Relaxed surfaces of Sr3Bi3O7 (P21/m)

Miller indices refer to the conventional cell with roughly a = 7.5 Å, b = 6.2 Å, c = 22.8 Å, beta = 104.3°. A slab's termination, or an adsorbate's site, needn't be the most stable one. Unless it was free, the lattice is the bulk crystal's, which may come from another functional.

A (100) slab (12 Bi, 28 O and 12 Sr atoms), relaxed in r2SCAN with the first 36 atoms held:
52
Lattice="6.1839 0 0 0 22.6759 0 0 0 22.47" pbc="T T F"
O 0.07 6.628 9.834
O 3.022 6.628 9.834
O 0.065 2.732 9.878
O 3.027 2.732 9.878
O 0.07 14.265 9.929
O 3.022 14.265 9.929
O 0.06 21.743 9.91
O 3.032 21.743 9.91
O 0.068 10.334 9.975
O 3.024 10.334 9.975
Sr 4.638 4.699 10.148
O 0.062 17.982 10.073
O 3.03 17.982 10.073
Sr 4.638 12.303 10.286
Sr 4.638 8.473 10.431
Sr 4.638 0.926 10.463
Sr 4.638 16.089 10.523
Sr 4.638 19.865 10.524
Sr 1.546 2.811 11.946
Sr 1.546 6.587 11.947
Sr 1.546 14.203 12.039
Sr 1.546 21.75 12.007
Sr 1.546 10.373 12.184
Sr 1.546 17.977 12.322
O 3.154 4.693 12.397
O 6.122 4.693 12.397
O 3.162 8.411 12.541
O 6.114 8.411 12.541
O 3.16 12.341 12.495
O 6.116 12.341 12.495
O 3.152 0.933 12.56
O 6.124 0.933 12.56
O 3.161 16.048 12.636
O 6.114 16.048 12.636
O 3.157 19.944 12.592
O 6.118 19.944 12.592
O 1.546 8.526 7.81
O 1.546 16.224 7.916
Bi 1.546 6.552 8.409
Bi 1.546 2.504 8.451
Bi 1.546 14.251 8.497
Bi 1.546 21.959 8.491
Bi 1.546 10.449 8.558
Bi 1.546 18.15 8.67
Bi 4.638 4.526 13.8
Bi 4.638 12.227 13.912
Bi 4.638 0.717 13.979
Bi 4.638 8.425 13.973
Bi 4.638 20.172 14.019
Bi 4.638 16.124 14.061
O 4.638 6.452 14.554
O 4.638 14.15 14.66

A (100) slab with H added as an adsorbate (12 Bi, 1 H, 28 O and 12 Sr atoms, net moment 1 μB), relaxed in r2SCAN with the first 26 atoms held:
53
Lattice="6.1839 0 0 0 22.6759 0 0 0 22.47" pbc="T T F"
O 1.546 8.526 6.56
O 1.546 16.224 6.666
Bi 1.546 2.504 7.201
Bi 1.546 6.552 7.159
Bi 1.546 14.251 7.247
Bi 1.546 21.959 7.241
Bi 1.546 10.449 7.308
Bi 1.546 18.15 7.42
O 0.065 2.732 8.628
O 3.027 2.732 8.628
O 0.07 6.628 8.584
O 3.022 6.628 8.584
O 0.068 10.334 8.725
O 3.024 10.334 8.725
O 0.07 14.265 8.679
O 3.022 14.265 8.679
O 0.06 21.743 8.66
O 3.032 21.743 8.66
O 0.062 17.982 8.823
O 3.03 17.982 8.823
Sr 4.638 4.699 8.898
Sr 4.638 12.303 9.036
Sr 4.638 0.926 9.213
Sr 4.638 8.473 9.181
Sr 4.638 16.089 9.273
Sr 4.638 19.865 9.274
Sr 1.546 2.788 10.71
Sr 1.546 6.553 10.723
Sr 1.545 10.322 10.772
Sr 1.547 14.235 10.846
Sr 1.546 21.752 10.783
Sr 1.547 18.006 10.899
O 3.163 4.658 11.074
O 6.112 4.658 11.074
O 3.16 12.264 11.219
O 6.114 12.268 11.221
O 3.152 0.932 11.311
O 6.123 0.932 11.311
O 3.157 8.459 11.322
O 6.118 8.459 11.321
O 3.138 19.924 11.344
O 6.138 19.925 11.344
O 3.152 16.115 11.407
O 6.128 16.115 11.407
Bi 4.638 4.448 12.485
Bi 4.636 11.953 12.578
Bi 4.638 0.659 12.735
Bi 4.637 8.37 12.753
Bi 4.639 16.491 12.785
Bi 4.638 19.93 12.773
O 4.639 6.38 13.246
O 4.618 13.937 13.392
H 4.64 13.912 14.356

A (100) slab with H added as an adsorbate (12 Bi, 1 H, 28 O and 12 Sr atoms, net moment 1 μB), relaxed in r2SCAN with the first 26 atoms held:
53
Lattice="6.1839 0 0 0 22.6759 0 0 0 22.47" pbc="T T F"
O 1.546 8.526 6.56
O 1.546 16.224 6.666
Bi 1.546 2.504 7.201
Bi 1.546 6.552 7.159
Bi 1.546 14.251 7.247
Bi 1.546 21.959 7.241
Bi 1.546 10.449 7.308
Bi 1.546 18.15 7.42
O 0.065 2.732 8.628
O 3.027 2.732 8.628
O 0.07 6.628 8.584
O 3.022 6.628 8.584
O 0.068 10.334 8.725
O 3.024 10.334 8.725
O 0.07 14.265 8.679
O 3.022 14.265 8.679
O 0.06 21.743 8.66
O 3.032 21.743 8.66
O 0.062 17.982 8.823
O 3.03 17.982 8.823
Sr 4.638 4.699 8.898
Sr 4.638 12.303 9.036
Sr 4.638 0.926 9.213
Sr 4.638 8.473 9.181
Sr 4.638 16.089 9.273
Sr 4.638 19.865 9.274
Sr 1.562 2.805 10.711
Sr 1.536 6.562 10.719
Sr 1.511 10.293 10.778
Sr 1.588 21.753 10.796
Sr 1.621 14.113 10.854
Sr 1.443 18.011 10.882
O 3.169 4.676 11.093
O 6.114 4.664 11.1
O 3.169 12.039 11.145
O 3.206 0.909 11.342
O 6.156 0.953 11.292
O 3.124 8.428 11.293
O 6.089 8.447 11.299
O 6.108 12.347 11.268
O 3.107 19.901 11.299
O 6.112 19.956 11.336
O 3.543 16.945 11.444
O 0.125 15.978 11.481
H 3.528 19.084 11.603
Bi 4.637 4.541 12.518
O 3.881 14.346 12.483
Bi 4.543 12.369 12.598
Bi 4.602 8.467 12.713
Bi 4.717 0.754 12.759
Bi 4.784 16.21 12.844
Bi 5.259 20.398 13.174
O 4.634 6.482 13.254

A (100) slab with H added as an adsorbate (12 Bi, 1 H, 28 O and 12 Sr atoms, net moment 1 μB), relaxed in r2SCAN with the first 26 atoms held:
53
Lattice="6.1839 0 0 0 22.6759 0 0 0 22.47" pbc="T T F"
O 1.546 8.526 6.56
O 1.546 16.224 6.666
Bi 1.546 2.504 7.201
Bi 1.546 6.552 7.159
Bi 1.546 14.251 7.247
Bi 1.546 21.959 7.241
Bi 1.546 10.449 7.308
Bi 1.546 18.15 7.42
O 0.065 2.732 8.628
O 3.027 2.732 8.628
O 0.07 6.628 8.584
O 3.022 6.628 8.584
O 0.068 10.334 8.725
O 3.024 10.334 8.725
O 0.07 14.265 8.679
O 3.022 14.265 8.679
O 0.06 21.743 8.66
O 3.032 21.743 8.66
O 0.062 17.982 8.823
O 3.03 17.982 8.823
Sr 4.638 4.699 8.898
Sr 4.638 12.303 9.036
Sr 4.638 0.926 9.213
Sr 4.638 8.473 9.181
Sr 4.638 16.089 9.273
Sr 4.638 19.865 9.274
Sr 1.546 2.841 10.699
Sr 1.546 6.608 10.722
Sr 1.546 10.369 10.78
Sr 1.546 14.181 10.824
Sr 1.545 21.732 10.806
Sr 1.546 17.929 10.895
O 3.164 4.692 11.092
O 6.113 4.692 11.092
O 3.159 12.278 11.189
O 6.117 12.278 11.189
O 3.147 0.937 11.323
O 6.129 0.939 11.323
O 3.156 8.482 11.301
O 6.12 8.482 11.3
O 3.155 16.072 11.396
O 6.121 16.073 11.396
O 3.144 19.889 11.375
O 6.131 19.889 11.376
Bi 4.639 4.593 12.521
Bi 4.638 12.144 12.606
Bi 4.638 1.034 12.741
Bi 4.639 8.502 12.725
Bi 4.638 16.068 12.826
Bi 4.637 19.677 12.779
H 4.639 21.717 13.149
O 4.64 6.522 13.269
O 4.638 14.057 13.342

A (100) slab with H added as an adsorbate (12 Bi, 1 H, 28 O and 12 Sr atoms, net moment 1 μB), relaxed in r2SCAN with the first 26 atoms held:
53
Lattice="6.1839 0 0 0 22.6759 0 0 0 22.47" pbc="T T F"
O 1.546 8.526 6.56
O 1.546 16.224 6.666
Bi 1.546 2.504 7.201
Bi 1.546 6.552 7.159
Bi 1.546 14.251 7.247
Bi 1.546 21.959 7.241
Bi 1.546 10.449 7.308
Bi 1.546 18.15 7.42
O 0.065 2.732 8.628
O 3.027 2.732 8.628
O 0.07 6.628 8.584
O 3.022 6.628 8.584
O 0.068 10.334 8.725
O 3.024 10.334 8.725
O 0.07 14.265 8.679
O 3.022 14.265 8.679
O 0.06 21.743 8.66
O 3.032 21.743 8.66
O 0.062 17.982 8.823
O 3.03 17.982 8.823
Sr 4.638 4.699 8.898
Sr 4.638 12.303 9.036
Sr 4.638 0.926 9.213
Sr 4.638 8.473 9.181
Sr 4.638 16.089 9.273
Sr 4.638 19.865 9.274
Sr 1.57 2.821 10.71
Sr 1.553 6.593 10.722
Sr 1.56 21.781 10.733
Sr 1.545 10.369 10.789
Sr 1.54 14.189 10.825
Sr 1.513 17.919 10.876
O 3.184 4.67 11.083
O 6.135 4.668 11.086
O 3.156 12.285 11.206
O 6.11 12.287 11.213
O 3.031 19.862 11.23
O 6.152 0.979 11.303
O 3.159 8.471 11.306
O 6.125 8.469 11.302
O 6.15 19.936 11.347
O 3.217 0.867 11.362
O 3.135 16.084 11.375
O 6.096 16.074 11.382
H 3.304 19.909 12.152
Bi 4.659 4.52 12.502
Bi 4.629 12.214 12.633
Bi 4.645 8.451 12.726
Bi 4.728 0.731 12.771
Bi 4.612 16.153 12.797
O 4.653 6.45 13.229
O 4.609 14.157 13.331
Bi 5.55 20.375 13.264

A (100) slab (12 Bi, 28 O and 12 Sr atoms), relaxed in r2SCAN with the first 26 atoms held:
52
Lattice="6.1839 0 0 0 22.6759 0 0 0 22.47" pbc="T T F"
O 1.546 8.526 6.56
O 1.546 16.224 6.666
Bi 1.546 2.504 7.201
Bi 1.546 6.552 7.159
Bi 1.546 14.251 7.247
Bi 1.546 21.959 7.241
Bi 1.546 10.449 7.308
Bi 1.546 18.15 7.42
O 0.065 2.732 8.628
O 3.027 2.732 8.628
O 0.07 6.628 8.584
O 3.022 6.628 8.584
O 0.068 10.334 8.725
O 3.024 10.334 8.725
O 0.07 14.265 8.679
O 3.022 14.265 8.679
O 0.06 21.743 8.66
O 3.032 21.743 8.66
O 0.062 17.982 8.823
O 3.03 17.982 8.823
Sr 4.638 4.699 8.898
Sr 4.638 12.303 9.036
Sr 4.638 0.926 9.213
Sr 4.638 8.473 9.181
Sr 4.638 16.089 9.273
Sr 4.638 19.865 9.274
Sr 1.547 2.807 10.711
Sr 1.546 6.585 10.723
Sr 1.546 10.368 10.787
Sr 1.546 14.203 10.824
Sr 1.545 21.738 10.767
Sr 1.547 17.97 10.909
O 3.163 4.659 11.084
O 6.114 4.66 11.085
O 3.16 12.292 11.204
O 6.117 12.29 11.203
O 3.154 0.908 11.326
O 6.121 0.91 11.324
O 3.154 8.469 11.304
O 6.122 8.468 11.303
O 3.154 16.107 11.387
O 6.124 16.11 11.385
O 3.148 19.924 11.375
O 6.124 19.92 11.371
Bi 4.638 4.51 12.504
Bi 4.639 12.204 12.624
Bi 4.638 0.69 12.748
Bi 4.638 8.446 12.726
Bi 4.64 16.149 12.805
Bi 4.638 20.14 12.789
O 4.636 6.445 13.226
O 4.648 14.146 13.318

A (100) slab (12 Bi, 28 O and 12 Sr atoms), relaxed in HSE06+D4 with the first 26 atoms held:
52
Lattice="6.1839 0 0 0 22.6759 0 0 0 22.47" pbc="T T F"
O 1.546 8.526 6.56
O 1.546 16.224 6.666
Bi 1.546 2.504 7.201
Bi 1.546 6.552 7.159
Bi 1.546 14.251 7.247
Bi 1.546 21.959 7.241
Bi 1.546 10.449 7.308
Bi 1.546 18.15 7.42
O 0.065 2.732 8.628
O 3.027 2.732 8.628
O 0.07 6.628 8.584
O 3.022 6.628 8.584
O 0.068 10.334 8.725
O 3.024 10.334 8.725
O 0.07 14.265 8.679
O 3.022 14.265 8.679
O 0.06 21.743 8.66
O 3.032 21.743 8.66
O 0.062 17.982 8.823
O 3.03 17.982 8.823
Sr 4.638 4.699 8.898
Sr 4.638 12.303 9.036
Sr 4.638 0.926 9.213
Sr 4.638 8.473 9.181
Sr 4.638 16.089 9.273
Sr 4.638 19.865 9.274
Sr 1.546 2.805 10.697
Sr 1.546 6.584 10.708
Sr 1.546 10.364 10.772
Sr 1.546 14.201 10.808
Sr 1.546 21.738 10.75
Sr 1.546 17.97 10.894
O 3.164 4.656 11.073
O 6.112 4.656 11.073
O 3.162 12.288 11.19
O 6.114 12.288 11.19
O 3.156 0.903 11.31
O 6.119 0.903 11.31
O 3.157 8.467 11.288
O 6.118 8.467 11.288
O 3.155 16.109 11.371
O 6.12 16.109 11.371
O 3.153 19.926 11.361
O 6.123 19.926 11.361
Bi 4.638 4.515 12.475
Bi 4.638 12.207 12.594
Bi 4.638 0.672 12.714
Bi 4.638 8.438 12.694
Bi 4.638 16.138 12.774
Bi 4.638 20.151 12.761
O 4.638 6.445 13.174
O 4.638 14.143 13.268

A (100) slab with H added as an adsorbate (12 Bi, 1 H, 28 O and 12 Sr atoms, net moment 1 μB), relaxed in HSE06+D4 with the first 26 atoms held:
53
Lattice="6.1839 0 0 0 22.6759 0 0 0 22.47" pbc="T T F"
O 1.546 8.526 6.56
O 1.546 16.224 6.666
Bi 1.546 2.504 7.201
Bi 1.546 6.552 7.159
Bi 1.546 14.251 7.247
Bi 1.546 21.959 7.241
Bi 1.546 10.449 7.308
Bi 1.546 18.15 7.42
O 0.065 2.732 8.628
O 3.027 2.732 8.628
O 0.07 6.628 8.584
O 3.022 6.628 8.584
O 0.068 10.334 8.725
O 3.024 10.334 8.725
O 0.07 14.265 8.679
O 3.022 14.265 8.679
O 0.06 21.743 8.66
O 3.032 21.743 8.66
O 0.062 17.982 8.823
O 3.03 17.982 8.823
Sr 4.638 4.699 8.898
Sr 4.638 12.303 9.036
Sr 4.638 0.926 9.213
Sr 4.638 8.473 9.181
Sr 4.638 16.089 9.273
Sr 4.638 19.865 9.274
Sr 1.569 2.823 10.696
Sr 1.553 6.593 10.705
Sr 1.564 21.784 10.719
Sr 1.545 10.367 10.774
Sr 1.54 14.188 10.807
Sr 1.511 17.918 10.86
O 3.187 4.666 11.07
O 6.134 4.666 11.073
O 3.159 12.283 11.19
O 6.107 12.285 11.196
O 3.016 19.858 11.219
O 3.229 0.86 11.338
O 6.16 0.979 11.283
O 3.162 8.47 11.288
O 6.122 8.469 11.283
O 6.154 19.945 11.333
O 3.136 16.086 11.36
O 6.093 16.077 11.366
H 3.286 19.902 12.138
Bi 4.66 4.527 12.473
Bi 4.629 12.216 12.601
Bi 4.736 0.739 12.733
Bi 4.645 8.446 12.691
Bi 4.612 16.143 12.765
O 4.653 6.454 13.173
Bi 5.52 20.407 13.217
O 4.61 14.153 13.275
